Relaxed point defects in Cd2SnSiP4 (I-4)

Each is one defect in a periodic cell, named by the atoms that it adds and removes. Nearby atoms may have rearranged, and its site needn't be the most stable one. Unless it was free, the lattice is the bulk crystal's, which may come from another functional.

Ga in place of one Si atom (Cd12GaP24Si5Sn6, charge +1), relaxed in r2SCAN:
48
Lattice="2.905 -8.7151 -5.5242 2.905 8.7151 -5.5242 8.7151 -2.905 5.5242" pbc="T T T"
Si 8.696 -0.028 -8.282
Cd 5.786 2.941 -8.25
Cd 5.61 -2.74 -8.023
P 4.147 1.303 -7.084
P 4.26 -4.573 -6.967
P 7.39 -1.287 -6.951
Sn 5.725 0.069 -5.602
Cd 2.919 -2.887 -5.531
Cd 8.704 -2.899 -5.477
Sn 5.772 -5.862 -5.416
P 6.624 2.125 -4.408
P 4.999 3.68 -4.422
P 10.349 -1.569 -4.092
P 4.528 -1.518 -4.072
P 4.457 -7.403 -3.957
P 7.114 -4.238 -4.047
P 12.927 -4.215 -4.041
Cd 8.704 -5.823 -2.752
Si 5.847 -2.853 -2.834
Si 11.585 -2.922 -2.805
Cd 2.885 -0.012 -2.747
Cd 8.928 -0.131 -2.577
Ga 5.782 2.888 -2.326
P 4.554 -4.147 -1.567
P 10.324 -10.014 -1.468
P 7.138 -7.453 -1.477
P 10.278 -4.203 -1.499
P 1.33 -1.641 -1.463
P 7.129 -1.548 -1.492
P 10.271 1.684 -1.485
P 4.361 1.469 -1.279
P 7.247 4.3 -1.335
Cd 5.866 -5.77 -0.071
Sn 2.974 -2.94 -0.068
Sn 8.752 -8.703 -0.017
Sn 8.72 -2.889 -0.025
Cd 0.034 -0.006 0.007
Cd 11.548 -0.01 -0.046
Cd 5.786 -0.072 0.13
Sn 8.71 2.914 0.071
P 10.024 -7.121 1.471
P 7.429 -4.462 1.459
P 10.017 -1.335 1.485
P 7.43 1.309 1.509
P 4.157 -1.423 1.553
Si 8.73 -5.794 2.731
Cd 5.862 -2.917 2.794
Si 8.727 -0.014 2.766

Ga in place of one Si atom (Cd12GaP24Si5Sn6, charge +2, atomic moments summing to 0.5 μB), loosely relaxed in r2SCAN:
48
Lattice="2.905 -8.7151 -5.5242 2.905 8.7151 -5.5242 8.7151 -2.905 5.5242" pbc="T T T"
Si 8.69 -0.022 -8.251
Cd 5.786 2.945 -8.238
Cd 5.592 -2.738 -8.022
P 4.144 1.307 -7.088
P 4.265 -4.576 -6.965
P 7.381 -1.296 -6.945
Sn 5.718 0.066 -5.607
Cd 2.917 -2.888 -5.527
Cd 8.699 -2.908 -5.477
Sn 5.774 -5.857 -5.395
P 6.624 2.125 -4.426
P 5.005 3.658 -4.432
P 10.345 -1.571 -4.098
P 4.532 -1.521 -4.077
P 4.455 -7.406 -3.955
P 7.121 -4.236 -4.037
P 12.925 -4.208 -4.046
Si 5.846 -2.852 -2.837
Si 11.582 -2.92 -2.806
Cd 2.873 -0.041 -2.759
Cd 8.709 -5.823 -2.744
Cd 8.926 -0.137 -2.585
Ga 5.804 2.859 -2.324
P 4.56 -4.145 -1.557
P 10.318 -10.001 -1.472
P 7.143 -7.443 -1.468
P 10.285 -4.205 -1.497
P 1.322 -1.638 -1.456
P 7.129 -1.549 -1.496
P 10.267 1.676 -1.493
P 7.241 4.311 -1.355
P 4.342 1.467 -1.296
Cd 5.876 -5.762 -0.06
Sn 2.973 -2.937 -0.06
Sn 8.751 -8.697 -0.002
Sn 8.722 -2.892 -0.03
Cd 0.024 -0.008 0.005
Cd 11.537 -0.012 -0.049
Cd 5.8 -0.08 0.127
Sn 8.725 2.919 0.059
P 10.029 -7.117 1.479
P 7.441 -4.457 1.466
P 4.153 -1.393 1.549
P 10.021 -1.334 1.485
P 7.43 1.323 1.492
Si 8.729 -5.798 2.737
Cd 5.874 -2.914 2.789
Si 8.733 -0.013 2.765

Ga in place of one Si atom (Cd24GaP48Si11Sn12, charge -1), relaxed in r2SCAN:
96
Lattice="-8.7151 -8.7151 -5.5242 8.7151 -8.7151 -5.5242 5.8101 -5.8101 11.0483" pbc="T T T"
P 1.604 -16.099 -9.569
Cd -0.004 -14.523 -8.269
P 1.575 -18.754 -7.036
P -4.249 -12.909 -7.033
P 1.573 -12.904 -6.999
Sn 0.036 -17.444 -5.535
Cd 2.903 -14.551 -5.548
Cd -2.906 -14.508 -5.547
Sn -0.034 -11.617 -5.534
Sn 5.795 -11.634 -5.521
Cd -2.905 -8.728 -5.531
Cd 2.893 -8.724 -5.505
Cd 8.709 -8.722 -5.521
P 1.34 -15.906 -4.1
P -1.341 -13.151 -4.1
P 4.505 -13.205 -4.05
P -4.528 -10.05 -4.059
P -1.288 -7.401 -4.05
P 4.522 -19.017 -4.042
P 1.282 -10.06 -4.046
P 7.089 -10.053 -4.05
P 4.523 -7.392 -4.045
Cd 2.899 -17.435 -2.786
Ga -0.001 -14.528 -2.76
Si 5.796 -14.532 -2.759
Cd -2.901 -11.624 -2.786
Cd 8.709 -11.64 -2.786
Si -5.815 -8.727 -2.775
Si -0.003 -8.735 -2.757
Si 5.818 -8.712 -2.754
Cd -2.897 -5.817 -2.775
Cd 2.896 -5.833 -2.76
Cd 2.906 -11.627 -2.736
P 4.478 -21.626 -1.468
P 4.47 -15.817 -1.47
P 7.132 -13.234 -1.483
P -1.327 -10.025 -1.465
P 4.488 -10.005 -1.481
P -4.469 -7.439 -1.509
P 1.326 -7.444 -1.474
P 7.149 -7.434 -1.473
P -1.336 -4.213 -1.464
P -1.378 -15.872 -1.422
P 1.375 -13.183 -1.426
Cd 5.798 -17.428 -0.001
Sn 2.911 -14.487 0.009
Sn 8.717 -14.517 -0.003
Cd 0.019 -11.629 0.029
Cd 5.812 -11.614 0.009
Sn -2.909 -8.729 -0.008
Sn 2.909 -8.725 0.009
Cd -0.003 -5.833 0.004
Sn 2.903 -2.917 -0.01
P 4.192 -18.761 1.484
P 1.619 -16.095 1.462
P 7.427 -16.098 1.47
P -1.627 -12.965 1.477
P 4.213 -12.939 1.505
P 10.001 -12.943 1.484
P 1.617 -10.276 1.512
P 7.425 -10.281 1.477
P -1.628 -7.149 1.482
P 4.204 -7.142 1.471
P 1.617 -4.498 1.468
Cd -0.004 -14.537 2.745
Si 2.898 -17.416 2.752
Si 8.706 -17.433 2.764
Cd 5.83 -14.513 2.763
Cd 11.599 -14.519 2.786
Si -2.904 -11.633 2.761
Si 2.905 -11.621 2.78
Si 8.713 -11.605 2.768
Cd -0.009 -8.708 2.777
Cd 5.805 -8.713 2.79
Si 2.918 -5.813 2.762
P 4.239 -16.119 4.013
P 1.569 -12.923 4.046
P 10.03 -16.143 4.054
P 7.4 -12.908 4.057
P -1.584 -10.334 4.051
P 4.228 -10.333 4.059
P 10.041 -10.319 4.056
P 1.581 -7.098 4.05
P 4.242 -4.526 4.05
Sn -0.004 -11.627 5.523
Sn 5.808 -11.626 5.527
Sn 11.613 -11.614 5.526
Cd 2.905 -8.716 5.534
Cd 8.688 -8.722 5.548
Sn 5.798 -5.852 5.535
Cd 2.908 -2.913 5.517
P 7.082 -10.066 7.031
P 1.284 -10.049 7.003
P 4.488 -7.386 7.043
Si 5.793 -8.725 8.301
P 7.132 -7.429 9.57

Ga in place of one Si atom (Cd24GaP48Si11Sn12, atomic moments summing to 0.5 μB), relaxed in r2SCAN:
96
Lattice="-8.7151 -8.7151 -5.5242 8.7151 -8.7151 -5.5242 5.8101 -5.8101 11.0483" pbc="T T T"
P 1.602 -16.106 -9.565
Cd -0.004 -14.527 -8.273
P 1.574 -18.761 -7.031
P -4.248 -12.911 -7.023
P 1.569 -12.914 -6.994
Sn 0.037 -17.455 -5.53
Cd 2.911 -14.552 -5.544
Sn -0.032 -11.617 -5.533
Sn 5.794 -11.63 -5.52
Cd -2.912 -8.731 -5.526
Cd 2.893 -8.726 -5.504
Cd 8.707 -8.725 -5.52
P 1.344 -15.911 -4.094
P -1.354 -13.147 -4.098
P -4.53 -10.05 -4.051
P 4.523 -19.028 -4.042
P 4.508 -13.208 -4.047
P 1.283 -10.06 -4.044
P 7.091 -10.055 -4.048
P -1.295 -7.4 -4.049
P 4.522 -7.388 -4.043
Cd 2.91 -17.444 -2.791
Ga -0.001 -14.537 -2.757
Si 5.803 -14.534 -2.757
Cd -2.906 -11.622 -2.781
Cd 8.706 -11.643 -2.781
Si -5.82 -8.729 -2.766
Si -0.008 -8.736 -2.761
Si 5.82 -8.713 -2.757
Cd -2.901 -5.814 -2.77
Cd 2.897 -5.837 -2.757
Cd 2.906 -11.633 -2.74
P 4.476 -21.631 -1.467
P 4.472 -15.823 -1.475
P 7.132 -13.235 -1.478
P -1.33 -10.023 -1.463
P 4.49 -10.009 -1.485
P -4.47 -7.441 -1.504
P 1.324 -7.446 -1.474
P 7.149 -7.434 -1.468
P -1.337 -4.216 -1.46
P -1.385 -15.876 -1.418
P 1.367 -13.175 -1.422
Cd 5.804 -17.433 -0.001
Sn 2.917 -14.494 -0.001
Sn 8.713 -14.52 0.001
Cd 0.005 -11.623 0.035
Cd 5.81 -11.618 0.005
Sn -2.914 -8.728 0
Sn 2.909 -8.737 0.003
Cd -0.004 -5.834 0.007
Cd 5.8 -5.811 -0.017
Sn 2.898 -2.918 0
P 4.193 -18.761 1.481
P 1.613 -16.094 1.457
P 7.426 -16.104 1.474
P -1.624 -12.967 1.484
P 4.214 -12.943 1.503
P 9.997 -12.945 1.485
P 1.614 -10.279 1.511
P 7.419 -10.284 1.48
P -1.622 -7.153 1.484
P 4.203 -7.149 1.479
P 1.615 -4.503 1.471
Si 2.899 -17.422 2.75
Si 8.708 -17.436 2.771
Cd -0.002 -14.539 2.752
Cd 5.829 -14.523 2.762
Cd 11.594 -14.52 2.789
Si -2.904 -11.636 2.77
Si 2.898 -11.632 2.776
Si 8.709 -11.611 2.767
Cd -0.011 -8.711 2.784
Cd 5.801 -8.728 2.793
Si 2.913 -5.816 2.77
P 4.231 -16.117 4.016
P 10.039 -10.317 4.05
P 10.029 -16.142 4.059
P 1.565 -12.926 4.053
P 7.398 -12.914 4.057
P -1.582 -10.339 4.053
P 4.22 -10.34 4.058
P 1.578 -7.102 4.055
P 4.243 -4.526 4.051
Sn -0.007 -11.627 5.531
Sn 5.805 -11.636 5.522
Sn 11.618 -11.616 5.524
Cd 2.901 -8.718 5.535
Cd 8.693 -8.739 5.55
Sn 5.79 -5.848 5.542
Cd 2.904 -2.917 5.52
P 1.284 -10.051 7.008
P 7.08 -10.068 7.031
P 4.483 -7.389 7.044
Si 5.79 -8.724 8.307
P 7.134 -7.429 9.57
